Relaxed surfaces of Pt2MnAl (I4/mmm)

Miller indices refer to the conventional cell with roughly a = 4.0 Å, c = 7.3 Å. A slab's termination, or an adsorbate's site, needn't be the most stable one. Unless it was free, the lattice is the bulk crystal's, which may come from another functional.

A (112) slab (5 Al, 5 Mn and 10 Pt atoms, net moment 22.3 μB), relaxed in r2SCAN:
20
Lattice="4.5749 0 0 0 5.6925 0 0 0 23.1933" pbc="T T F"
Mn 2.307 2.846 6.948
Al 2.305 0 7.16
Pt 0.024 1.407 7.237
Pt 0.024 4.286 7.237
Al 0.084 2.846 9.326
Mn 0.076 0 9.393
Pt 2.36 1.43 9.36
Pt 2.36 4.262 9.36
Al 2.804 0 11.597
Pt 0.517 1.432 11.597
Mn 2.804 2.846 11.597
Pt 0.517 4.261 11.597
Mn 0.957 0 13.8
Pt 3.248 1.43 13.833
Pt 3.248 4.262 13.833
Al 0.949 2.846 13.868
Al 3.303 0 16.033
Pt 1.01 1.407 15.957
Pt 1.01 4.286 15.957
Mn 3.301 2.846 16.245

A (213) slab (16 Al, 16 Mn and 32 Pt atoms, net moment 71.2 μB), relaxed in r2SCAN:
64
Lattice="4.5749 0 0 -1.0333 17.6495 0 0 0 25.7793" pbc="T T F"
Mn -0.397 17.587 7.194
Pt 2.897 1.331 7.68
Pt -0.047 10.267 7.74
Al 0.536 2.719 7.892
Al 2.205 11.478 7.916
Pt 2.761 4.077 8.32
Pt -0.125 12.949 8.326
Mn 2.125 14.325 8.323
Mn 0.431 5.508 8.375
Pt 2.682 6.838 9.014
Pt -0.198 15.665 8.966
Al 0.269 8.223 9.209
Al 2.003 17.009 9.2
Pt 2.417 9.573 9.625
Pt 0.651 0.8 9.704
Mn 2.915 2.169 10.075
Mn 0.121 10.993 10.086
Pt 0.598 3.568 10.377
Pt 2.359 12.397 10.376
Al 2.885 4.948 10.695
Al 0.073 13.75 10.724
Pt 0.564 6.322 11.049
Pt 2.312 15.138 11.039
Mn 2.856 7.698 11.446
Mn 0.045 16.512 11.452
Pt 3.364 0.232 11.824
Pt 0.561 9.048 11.831
Al 2.8 10.462 12.134
Al 1.059 1.647 12.201
Pt 3.333 3.013 12.547
Pt 0.51 11.83 12.562
Mn 1.042 4.386 12.883
Mn 2.795 13.204 12.896
Pt 3.328 5.76 13.217
Pt 0.504 14.577 13.233
Al 1.038 7.129 13.645
Al 2.778 15.943 13.579
Pt 3.277 8.542 13.949
Pt 0.474 17.358 13.955
Mn 3.792 1.078 14.327
Mn 0.981 9.892 14.333
Pt 1.525 2.452 14.741
Pt 3.274 11.268 14.731
Al 3.764 3.84 15.055
Al 0.952 12.642 15.085
Pt 1.478 5.193 15.403
Pt 3.239 14.022 15.402
Mn 3.716 6.597 15.693
Mn 0.922 15.422 15.705
Pt 3.186 16.79 16.075
Pt 1.42 8.017 16.154
Al 1.834 0.581 16.579
Al 3.568 9.367 16.57
Pt 4.036 1.925 16.814
Pt 1.156 10.753 16.765
Mn 3.407 12.083 17.404
Mn 1.712 3.265 17.456
Pt 3.962 4.641 17.453
Pt 1.077 13.513 17.46
Al 1.632 6.113 17.863
Al 3.302 14.871 17.888
Pt 3.884 7.323 18.039
Pt 0.94 16.259 18.099
Mn 4.235 0.004 18.585

A (114) slab (14 Al, 14 Mn and 28 Pt atoms, net moment 62.2 μB), relaxed in r2SCAN:
56
Lattice="5.6925 0 0 0 13.4511 0 0 0 24.8903" pbc="T T F"
Mn 2.846 2.449 7.253
Al 0 2.588 7.453
Pt 1.437 11.011 8.128
Pt 4.256 11.011 8.128
Pt 1.443 4.507 8.162
Pt 4.25 4.507 8.162
Mn 2.846 6.705 8.301
Mn 0 13.12 8.321
Al 2.846 12.996 8.707
Al 0 6.514 8.793
Pt 1.436 1.65 9.359
Pt 4.257 1.65 9.359
Pt 1.422 8.517 9.497
Pt 4.27 8.517 9.497
Mn 0 3.823 10.227
Al 2.846 3.861 10.187
Mn 2.846 10.631 10.232
Al 0 10.673 10.166
Pt 1.443 5.99 10.933
Pt 4.249 5.99 10.933
Pt 1.411 12.769 10.997
Pt 4.281 12.769 10.997
Al 0 1.424 11.711
Mn 2.846 1.445 11.67
Mn 0 8.137 11.66
Al 2.846 8.152 11.669
Pt 1.431 3.564 12.445
Pt 4.262 3.564 12.445
Pt 1.409 10.289 12.445
Pt 4.284 10.289 12.445
Al 0 5.704 13.18
Mn 2.846 5.683 13.221
Mn 0 12.442 13.23
Al 2.846 12.427 13.221
Pt 1.411 7.81 13.894
Pt 4.281 7.81 13.894
Pt 1.443 1.138 13.958
Pt 4.249 1.138 13.958
Mn 0 3.305 14.663
Al 2.846 3.266 14.703
Al 0 9.906 14.725
Mn 2.846 9.948 14.659
Pt 1.422 12.062 15.393
Pt 4.27 12.062 15.393
Pt 1.436 5.478 15.532
Pt 4.257 5.478 15.532
Al 0 0.614 16.097
Al 2.846 7.583 16.183
Mn 2.846 0.423 16.589
Mn 0 7.459 16.569
Pt 1.443 2.621 16.728
Pt 4.25 2.621 16.728
Pt 1.437 9.568 16.762
Pt 4.256 9.568 16.762
Al 0 4.54 17.437
Mn 2.846 4.679 17.637
